Relaxed structures: In0.25Ga0.75As/ZnSe on Ge(110)

Each layer is strained to the substrate's lattice, and an alloy is one quasirandom cell.

A superlattice of the two layers (As32Ga24In8Se32Zn32), relaxed in r2SCAN:
128
Lattice="7.9903 0 0 0 11.3 0 0 0 32.4635" pbc="T T T"
As 2.001 4.341 0.943
As 5.996 4.303 0.908
As 2.088 9.852 0.886
Ga 4.017 5.675 1.088
Ga 7.975 5.678 1.095
As 5.904 9.76 1.05
Ga 4.013 11.244 1.1
In 7.97 11.275 1.067
As 3.995 1.29 3.126
In 2.024 2.943 3.126
In 5.968 2.943 3.117
As 4.076 7.02 3.141
As 7.909 7.039 3.136
In 2.008 8.561 3.122
As 0.001 1.381 3.218
Ga 5.98 8.516 3.157
Ga 4.012 0.046 5.232
Ga 7.969 0.052 5.239
Ga 7.978 5.746 5.232
Ga 4.005 5.753 5.231
As 5.992 9.91 5.21
As 2.01 4.385 5.279
As 5.979 4.367 5.284
As 1.994 9.994 5.293
As 4.012 1.484 7.235
As 7.979 1.568 7.152
Ga 2.017 2.923 7.228
Ga 5.976 2.926 7.227
As 3.995 7.14 7.229
As -0.001 7.158 7.236
Ga 2.009 8.531 7.23
Ga 5.981 8.529 7.235
Ga 4.015 0.036 9.236
As 5.992 4.34 9.202
As 1.996 4.361 9.209
Ga 4.006 5.741 9.246
Ga 7.976 5.744 9.24
As 2.081 9.911 9.204
In 7.966 0.071 9.27
As 5.907 9.826 9.296
As 3.994 1.287 11.331
As 7.905 7.024 11.341
In 2.024 2.939 11.388
In 5.964 2.94 11.399
As 4.075 6.988 11.371
In 2.011 8.532 11.396
Ga 5.972 8.495 11.367
As 7.989 1.38 11.488
Ga 4.013 0.054 13.435
As 5.989 9.911 13.406
Ga 7.964 0.054 13.501
As 2 4.4 13.536
Ga 4.006 5.771 13.493
Ga 7.974 5.771 13.454
As 1.994 10.003 13.544
As 5.986 4.375 13.566
As 4 1.452 15.441
Ga 1.992 2.831 15.397
Ga 5.991 2.838 15.436
Ga 1.993 8.501 15.44
Ga 5.99 8.492 15.39
As 7.978 1.454 15.492
As 3.99 7.134 15.5
As 7.988 7.124 15.479
Zn 3.988 0.021 17.391
Zn 7.986 0.018 17.425
Zn 3.984 5.657 17.409
Zn 7.988 5.657 17.4
Se 1.993 4.193 17.475
Se 5.985 4.208 17.497
Se 1.992 9.868 17.502
Se 5.987 9.868 17.46
Zn 5.986 8.408 19.449
Se 3.99 1.345 19.466
Se 7.984 1.353 19.482
Zn 1.994 2.754 19.469
Zn 5.984 2.756 19.477
Se 3.989 6.998 19.47
Se 7.984 6.997 19.465
Zn 1.992 8.404 19.474
Se 5.988 9.823 21.45
Se 1.994 4.181 21.455
Se 5.987 4.182 21.46
Zn 3.991 5.593 21.469
Zn 7.985 5.593 21.468
Se 1.993 9.829 21.46
Zn 3.992 11.239 21.467
Zn 7.984 11.237 21.469
Se 3.995 1.35 23.467
Se 7.989 1.358 23.455
Zn 1.999 2.767 23.451
Zn 5.989 2.766 23.451
Se -0.001 7.002 23.468
Se 3.994 7.003 23.463
Zn 1.997 8.413 23.451
Zn 5.992 8.414 23.452
Se 2.003 4.18 25.45
Se 5.995 4.181 25.444
Se 2.001 9.829 25.442
Zn 0.003 11.237 25.44
Zn 0.004 5.592 25.471
Zn 3.999 5.594 25.462
Se 5.997 9.825 25.453
Zn 4.001 11.239 25.47
Se 0.007 1.349 27.431
Zn 2.006 2.757 27.438
Zn 6 2.757 27.427
Zn 2.003 8.421 27.436
Se 4.004 1.345 27.475
Se 0.008 7.006 27.472
Se 4.003 7.017 27.452
Zn 6.004 8.425 27.46
Se 2.011 4.173 29.424
Se 5.996 4.184 29.402
Zn 4.001 5.574 29.424
Se 2.006 9.831 29.426
Zn 0.009 11.238 29.427
Zn 0.011 5.578 29.466
Se 6.003 9.826 29.473
Zn 4.006 11.238 29.486
Se 0.002 1.462 31.35
Se 4.003 6.986 31.431
Zn 2.025 8.431 31.436
Se 4.009 1.37 31.504
Zn 2.025 2.863 31.5
Zn 5.976 2.857 31.453
Se 0.003 7.027 31.462
Zn 5.975 8.442 31.506
